Relaxed structures from a DFT study of Si on In's site at the In core of the 30° Shockley partial in InP (F-43m)

They can include metastable forms and reference structures, such as a clean host or a free molecule. Learned potentials proposed many of the starting structures, and made any amorphous part.

The defect in the dipole's cell (In287P288Si, charge +1), relaxed in r2SCAN:
576
Lattice="22.3452 -20.4671 0.9988 21.172 20.4671 -0.9253 0 0 16.707" pbc="T T T"
P 13 9.79 -0.405
In 27.551 7.217 -0.255
P 27.517 9.774 -0.256
In 15.433 10.629 -0.274
In 29.912 10.643 -0.34
P 17.895 6.383 -0.227
P 25.144 6.369 -0.195
In 20.315 7.224 -0.191
P 20.284 9.779 -0.206
In 22.699 10.627 -0.202
P 15.466 13.191 -0.248
P 22.699 13.184 -0.162
In 17.891 14.04 -0.171
In 25.104 14.036 -0.198
In 25.219 3.814 -0.135
P 17.965 16.599 -0.077
P 25.13 16.593 -0.113
In 20.388 17.469 -0.055
In 15.858 0.442 0.034
In 22.94 0.407 0.024
P 13.521 -0.479 0.14
In 27.978 -3.008 0.235
In 13.545 -3.034 0.295
P 30.53 -7.227 0.393
P 32.976 -3.739 0.37
In 11.175 -6.568 0.486
In 32.955 -6.317 0.485
P 11.225 -4.051 0.496
P 8.736 -7.282 0.622
In 6.345 -3.003 0.74
In 35.42 -2.922 0.848
P 6.393 -0.437 0.875
In 4.059 0.473 0.996
P 42.964 -0.437 1.101
In 40.569 0.424 1.166
P 4.406 3.013 1.245
P 35.622 -0.388 1.275
In 6.861 3.833 1.305
P 6.922 6.391 1.424
In 35.932 3.889 1.517
P 9.975 -0.636 1.634
P 35.982 6.443 1.556
In 9.363 7.206 1.618
P 11.892 2.923 1.719
P 33.527 3.131 1.689
In 31.148 7.286 1.702
P 31.138 9.833 1.731
In 11.793 10.674 1.667
In 14.303 3.826 1.845
P 14.243 6.383 1.765
P 28.765 6.383 1.827
P 16.651 9.783 1.825
In 26.314 10.626 1.84
In 28.826 3.822 1.888
P 21.526 6.372 1.904
In 16.671 7.225 1.852
In 23.938 7.221 1.893
P 23.905 9.778 1.884
In 19.074 10.63 1.882
P 19.092 13.189 1.921
P 26.305 13.184 1.876
In 21.506 14.043 1.936
P 31.264 -0.453 1.98
P 19.186 2.966 1.952
P 26.427 2.961 1.957
In 21.598 3.817 1.968
P 21.567 16.603 2.029
In 23.977 17.47 2.001
P 24.174 -0.457 2.108
In 12.244 0.411 2.144
In 19.349 0.417 2.131
In 26.574 0.407 2.072
In 21.934 -16.63 2.249
P 24.321 -10.566 2.17
P 21.945 -3.895 2.239
P 16.946 -0.428 2.185
P 19.529 -17.479 2.298
P 22 -14.063 2.343
In 24.39 -13.185 2.289
In 21.998 -6.454 2.338
In 17.097 -2.979 2.3
In 24.343 -3.005 2.27
In 33.51 0.663 2.331
In 17.212 -13.189 2.396
P 17.261 -10.634 2.404
In 19.67 -9.775 2.374
In 26.831 -9.786 2.369
P 19.578 -7.234 2.354
P 26.855 -7.241 2.393
In 14.748 -6.402 2.449
P 14.706 -3.847 2.409
P 29.228 -3.839 2.357
In 31.653 -2.948 2.394
In 29.288 -6.39 2.461
In 9.961 -3.102 2.479
P 31.721 -10.686 2.564
In 12.383 -9.82 2.567
P 12.356 -7.269 2.61
P 34.162 -7.218 2.601
In 7.531 -6.433 2.719
In 36.599 -6.398 2.828
P 7.558 -3.88 2.78
In 7.824 0.432 2.806
P 36.658 -3.838 2.919
In 39.106 -3.009 3.017
P 2.975 -0.434 3.102
P 39.372 -0.458 3.236
In 0.587 0.436 3.162
In 36.98 0.373 3.349
P 8.133 2.934 3.379
P 37.098 2.958 3.571
In 10.592 3.727 3.747
P 10.581 6.311 3.731
In 34.781 7.27 3.662
In 32.383 3.989 3.805
P 32.351 6.518 3.793
In 13 7.214 3.836
P 12.999 9.787 3.775
In 29.93 10.658 3.832
In 27.558 7.235 3.916
P 27.529 9.792 3.918
In 15.429 10.635 3.904
P 15.454 13.199 3.929
P 15.526 2.97 3.97
P 30.039 2.97 3.964
In 17.956 3.812 4.026
In 25.219 3.819 4.037
P 17.888 6.369 3.952
P 25.154 6.376 3.978
In 20.309 7.219 3.987
P 20.286 9.778 3.971
In 22.701 10.631 3.976
P 22.715 13.192 4.014
In 17.881 14.04 4.011
In 25.124 14.052 3.98
In 30.125 0.391 4.108
P 22.817 2.962 4.062
P 17.944 16.599 4.113
P 25.19 16.617 4.062
In 20.365 17.464 4.126
P 20.589 -0.465 4.197
P 27.734 -0.45 4.199
In 15.66 0.425 4.236
In 22.977 0.411 4.187
P 23.13 -17.468 4.336
In 25.538 -16.578 4.323
In 20.732 -3.02 4.329
In 18.315 -16.634 4.398
P 25.603 -14.002 4.398
In 20.788 -13.221 4.44
In 23.201 -9.78 4.416
P 23.217 -7.237 4.442
P 18.321 -3.844 4.376
P 25.567 -3.841 4.381
In 27.989 -2.988 4.423
P 13.22 -0.434 4.37
P 18.386 -14.069 4.475
In 28.043 -13.199 4.492
P 20.813 -10.659 4.468
P 28.039 -10.637 4.485
In 16.032 -9.801 4.511
P 15.978 -7.25 4.516
In 18.373 -6.393 4.456
In 25.636 -6.389 4.474
P 32.988 -3.73 4.542
In 13.474 -2.985 4.478
P 13.628 -10.653 4.614
In 30.49 -9.792 4.615
P 30.528 -7.222 4.569
In 11.113 -6.359 4.673
In 32.954 -6.312 4.66
P 11.057 -3.767 4.69
P 8.733 -7.255 4.798
In 6.431 -2.991 4.909
In 35.458 -2.971 5.02
P 6.731 -0.428 4.999
In 4.288 0.448 5.133
In 33.596 0.654 5.13
P 42.884 -0.441 5.291
In 40.492 0.423 5.371
P 4.431 3.012 5.397
P 35.841 -0.472 5.482
In 6.877 3.826 5.459
P 6.918 6.391 5.578
In 35.952 3.893 5.677
P 35.978 6.443 5.741
In 9.355 7.212 5.783
In 11.779 10.675 5.836
P 11.838 2.889 5.927
P 33.566 3.104 5.862
P 14.226 6.36 5.948
In 31.144 7.299 5.9
P 31.14 9.843 5.91
In 14.273 3.795 6.034
In 28.818 3.833 6.03
P 28.761 6.393 5.999
In 16.658 7.212 6.028
P 16.644 9.774 6
In 26.315 10.62 6.017
P 19.195 2.962 6.124
P 26.421 2.971 6.131
In 21.605 3.817 6.143
P 21.529 6.371 6.079
In 23.941 7.219 6.066
P 23.906 9.775 6.06
In 19.069 10.624 6.057
P 19.094 13.184 6.092
P 26.3 13.176 6.059
In 21.509 14.044 6.107
P 31.472 -0.38 6.182
P 21.576 16.605 6.193
In 23.984 17.486 6.158
P 16.971 -0.44 6.279
P 24.151 -0.445 6.303
In 19.37 0.411 6.26
In 26.542 0.419 6.273
In 21.918 -16.621 6.431
P 21.93 -3.842 6.448
P 19.511 -17.483 6.476
P 21.999 -14.061 6.516
In 24.405 -13.19 6.513
P 24.434 -10.631 6.511
P 19.584 -7.238 6.544
In 21.991 -6.391 6.529
P 14.713 -3.859 6.534
P 29.262 -3.812 6.531
In 17.103 -2.989 6.454
In 24.341 -2.99 6.455
In 17.204 -13.193 6.577
P 17.209 -10.638 6.611
In 19.609 -9.79 6.565
In 26.859 -9.79 6.591
P 26.869 -7.232 6.565
In 14.758 -6.414 6.605
In 29.295 -6.371 6.639
In 31.686 -2.903 6.571
In 12.101 0.404 6.566
P 31.703 -10.681 6.726
In 12.389 -9.826 6.697
P 12.363 -7.277 6.698
P 34.157 -7.219 6.777
In 7.527 -6.448 6.907
In 9.925 -3.099 6.919
In 36.594 -6.404 7.018
P 7.526 -3.898 6.999
P 36.645 -3.846 7.127
In 39.085 -2.997 7.207
P 3.01 -0.415 7.19
In 7.679 0.455 7.232
In 0.61 0.435 7.278
P 39.311 -0.444 7.461
In 36.919 0.45 7.605
P 8.081 2.977 7.579
P 9.929 -0.624 7.743
P 37.098 3.006 7.761
In 34.762 7.279 7.841
In 10.555 3.75 7.942
P 10.563 6.33 7.907
P 12.986 9.791 7.949
In 32.367 3.904 7.954
P 32.355 6.458 7.962
In 12.989 7.219 8.011
In 29.92 10.643 8.014
P 15.557 2.973 8.142
P 30 3.003 8.129
P 17.897 6.379 8.126
In 27.555 7.22 8.098
P 20.285 9.778 8.147
P 27.523 9.777 8.098
In 15.423 10.628 8.079
P 15.463 13.19 8.106
In 30.182 0.456 8.212
P 22.815 2.967 8.245
In 17.974 3.826 8.196
In 25.222 3.82 8.219
P 25.147 6.374 8.158
In 20.316 7.223 8.162
In 22.699 10.626 8.151
P 22.699 13.184 8.191
In 17.889 14.039 8.183
In 25.105 14.037 8.155
P 25.13 16.595 8.239
P 27.787 -0.432 8.345
P 17.964 16.598 8.277
In 20.388 17.468 8.298
P 20.539 -0.436 8.393
In 15.861 0.44 8.387
In 22.943 0.416 8.378
P 23.137 -17.473 8.502
In 25.554 -16.603 8.497
In 20.703 -2.985 8.523
P 13.523 -0.481 8.493
In 18.327 -16.625 8.582
P 25.621 -14.041 8.597
In 20.793 -13.211 8.61
P 20.824 -10.651 8.64
In 23.231 -9.795 8.635
P 23.222 -7.241 8.613
In 18.36 -6.387 8.629
In 25.638 -6.385 8.639
P 18.297 -3.833 8.56
P 25.581 -3.834 8.553
In 13.55 -3.037 8.648
In 28.002 -2.973 8.589
P 18.391 -14.063 8.654
In 28.053 -13.215 8.667
P 28.075 -10.65 8.691
In 15.986 -9.795 8.705
P 15.957 -7.239 8.701
P 30.528 -7.226 8.746
P 32.976 -3.74 8.723
P 13.58 -10.63 8.801
In 30.506 -9.797 8.805
In 11.179 -6.568 8.839
In 32.951 -6.318 8.838
P 11.228 -4.051 8.849
P 8.74 -7.281 8.974
In 6.344 -2.998 9.093
In 35.418 -2.928 9.203
P 6.389 -0.431 9.228
In 4.056 0.487 9.352
P 42.965 -0.439 9.455
In 40.568 0.419 9.521
P 35.62 -0.396 9.634
P 4.395 3.03 9.608
In 6.853 3.842 9.661
P 6.907 6.401 9.78
In 35.926 3.883 9.872
P 35.97 6.436 9.912
P 9.974 -0.636 9.986
P 33.522 3.127 10.044
In 9.351 7.211 9.974
In 11.777 10.673 10.023
P 11.89 2.923 10.069
P 14.241 6.383 10.115
In 31.152 7.288 10.059
P 31.144 9.835 10.088
In 14.303 3.826 10.195
In 28.83 3.827 10.243
P 28.768 6.388 10.182
In 16.669 7.224 10.203
In 23.939 7.221 10.248
P 16.649 9.782 10.176
P 23.907 9.778 10.237
In 19.072 10.629 10.234
In 26.316 10.626 10.192
P 26.306 13.183 10.229
P 31.264 -0.453 10.333
P 19.187 2.965 10.309
P 26.43 2.971 10.312
In 21.599 3.818 10.323
P 21.527 6.373 10.258
P 19.091 13.188 10.274
In 21.506 14.043 10.289
In 26.579 0.418 10.425
P 21.566 16.602 10.383
In 23.976 17.47 10.354
P 16.948 -0.429 10.539
P 24.178 -0.44 10.463
In 12.244 0.411 10.496
In 19.352 0.415 10.492
In 21.932 -16.624 10.602
P 21.934 -3.84 10.617
In 24.346 -2.987 10.622
P 19.529 -17.486 10.651
P 22.004 -14.064 10.686
In 17.197 -13.197 10.749
In 24.412 -13.202 10.698
In 19.607 -9.791 10.72
P 19.586 -7.239 10.711
P 26.859 -7.245 10.736
In 21.993 -6.39 10.685
P 29.235 -3.835 10.71
In 17.104 -2.98 10.653
In 31.657 -2.948 10.749
In 33.509 0.66 10.688
P 17.207 -10.641 10.782
P 24.432 -10.642 10.761
In 26.855 -9.8 10.776
In 14.753 -6.406 10.803
In 29.283 -6.389 10.813
P 14.712 -3.85 10.764
In 9.962 -3.102 10.831
P 31.698 -10.68 10.926
In 12.391 -9.82 10.929
P 12.36 -7.269 10.965
P 34.159 -7.219 10.955
In 7.533 -6.434 11.07
P 7.558 -3.88 11.129
In 36.597 -6.4 11.182
In 7.825 0.434 11.157
P 36.657 -3.841 11.275
In 39.105 -3.011 11.372
P 2.975 -0.434 11.455
In 0.587 0.436 11.516
P 39.371 -0.46 11.592
In 36.98 0.371 11.704
P 8.134 2.935 11.728
P 37.098 2.957 11.925
In 34.782 7.27 12.021
In 10.593 3.727 12.098
P 10.581 6.312 12.08
P 12.999 9.786 12.125
In 32.384 3.988 12.161
P 32.352 6.517 12.151
In 13.001 7.213 12.187
In 29.931 10.658 12.186
P 15.526 2.97 12.322
P 30.039 2.969 12.319
P 17.888 6.37 12.304
P 25.154 6.376 12.333
In 20.309 7.219 12.34
In 27.559 7.235 12.272
P 20.286 9.778 12.323
P 27.529 9.792 12.273
In 15.429 10.634 12.255
In 22.701 10.631 12.328
P 15.454 13.198 12.283
In 25.124 14.051 12.331
P 22.816 2.963 12.419
In 17.956 3.813 12.38
In 25.219 3.819 12.393
P 22.715 13.192 12.367
In 17.881 14.039 12.364
P 25.19 16.615 12.413
In 22.976 0.412 12.544
In 30.125 0.39 12.461
P 17.944 16.598 12.467
In 20.364 17.463 12.479
P 20.588 -0.461 12.568
P 27.734 -0.45 12.552
In 15.659 0.425 12.589
P 23.13 -17.468 12.69
In 18.315 -16.635 12.747
In 25.539 -16.582 12.708
P 18.321 -3.842 12.737
P 25.567 -3.842 12.73
In 20.73 -3.016 12.713
P 13.22 -0.435 12.722
P 18.386 -14.069 12.825
P 25.604 -14.007 12.818
In 20.788 -13.221 12.772
P 20.811 -10.659 12.81
In 23.2 -9.783 12.849
P 23.218 -7.24 12.784
In 18.374 -6.392 12.797
In 25.637 -6.391 12.806
In 13.474 -2.986 12.828
In 27.989 -2.989 12.771
In 28.043 -13.202 12.863
P 28.036 -10.639 12.904
In 16.034 -9.8 12.897
P 15.979 -7.25 12.877
P 30.529 -7.223 12.922
P 32.989 -3.73 12.899
P 13.63 -10.653 12.986
In 30.487 -9.794 12.999
In 11.113 -6.359 13.025
In 32.954 -6.312 13.014
P 11.057 -3.767 13.042
P 8.733 -7.255 13.15
In 6.433 -2.996 13.261
In 35.459 -2.968 13.376
P 6.737 -0.434 13.351
In 4.292 0.432 13.488
In 33.597 0.654 13.486
P 42.883 -0.441 13.644
In 40.493 0.427 13.726
P 35.844 -0.469 13.84
P 4.445 2.992 13.761
In 6.887 3.817 13.816
P 6.934 6.381 13.935
In 35.958 3.897 14.032
P 35.991 6.448 14.098
In 9.368 7.206 14.14
P 33.571 3.106 14.218
In 11.792 10.675 14.193
P 11.84 2.887 14.278
P 14.229 6.359 14.298
In 31.142 7.297 14.256
P 31.136 9.841 14.268
In 14.274 3.795 14.385
In 28.814 3.827 14.385
P 21.528 6.371 14.433
P 28.76 6.388 14.355
In 16.659 7.214 14.38
In 23.94 7.218 14.421
P 16.647 9.775 14.351
P 23.904 9.775 14.413
In 19.071 10.624 14.409
In 26.312 10.62 14.369
P 19.094 13.183 14.446
P 26.298 13.175 14.412
P 31.47 -0.382 14.537
P 19.192 2.966 14.48
P 26.417 2.962 14.486
In 21.604 3.817 14.498
In 21.509 14.043 14.46
P 21.574 16.604 14.547
In 23.984 17.479 14.511
P 16.968 -0.437 14.635
In 19.365 0.417 14.622
In 26.536 0.408 14.627
P 24.146 -0.461 14.658
P 19.512 -17.476 14.829
In 21.92 -16.626 14.783
P 21.939 -3.895 14.824
In 17.097 -2.987 14.808
In 24.337 -3.008 14.806
P 21.995 -14.058 14.858
In 17.218 -13.187 14.929
In 24.385 -13.175 14.919
In 19.669 -9.776 14.912
P 19.575 -7.234 14.901
P 26.867 -7.231 14.908
In 21.995 -6.457 14.876
P 14.707 -3.856 14.889
P 29.257 -3.816 14.884
In 31.684 -2.904 14.926
In 12.102 0.403 14.918
P 17.262 -10.632 14.989
In 26.836 -9.776 15
In 14.753 -6.409 14.959
In 29.302 -6.373 14.991
P 31.721 -10.686 15.089
P 24.325 -10.558 15.1
In 12.384 -9.825 15.059
P 12.359 -7.276 15.053
P 34.16 -7.219 15.131
In 7.526 -6.45 15.26
In 9.925 -3.101 15.272
In 36.597 -6.403 15.372
P 7.526 -3.901 15.352
P 36.647 -3.845 15.481
P 3.008 -0.423 15.543
In 39.086 -2.995 15.561
In 0.61 0.432 15.631
In 7.681 0.448 15.585
P 39.314 -0.442 15.814
P 8.091 2.968 15.933
In 36.927 0.464 15.958
P 9.931 -0.627 16.097
P 37.118 3.026 16.115
In 34.764 7.279 16.195
In 10.563 3.745 16.296
In 32.363 3.897 16.307
P 10.575 6.324 16.261
P 32.356 6.454 16.315
In 12.998 7.218 16.365
P 15.555 2.975 16.496
P 29.996 2.989 16.483
In 30.168 0.439 16.566
P 22.812 2.959 16.598
In 17.971 3.831 16.551
P 27.771 -0.461 16.698
P 20.539 -0.45 16.746
In 25.56 -16.622 16.849
P 23.139 -17.474 16.854
In 18.349 -16.593 16.936
P 25.549 -3.894 16.906
P 18.292 -3.831 16.913
In 20.704 -3 16.876
P 25.64 -14.056 16.95
P 18.436 -14.015 17.006
In 20.855 -13.182 16.963
In 28.073 -13.229 17.021
P 28.093 -10.663 17.046
P 21.052 -10.564 16.991
Si 23.228 -9.796 16.986
P 23.219 -7.489 16.97
In 25.632 -6.454 16.992
In 18.349 -6.382 16.983
In 15.998 -9.793 17.059
P 15.951 -7.238 17.055
P 13.59 -10.63 17.155
In 30.526 -9.797 17.16
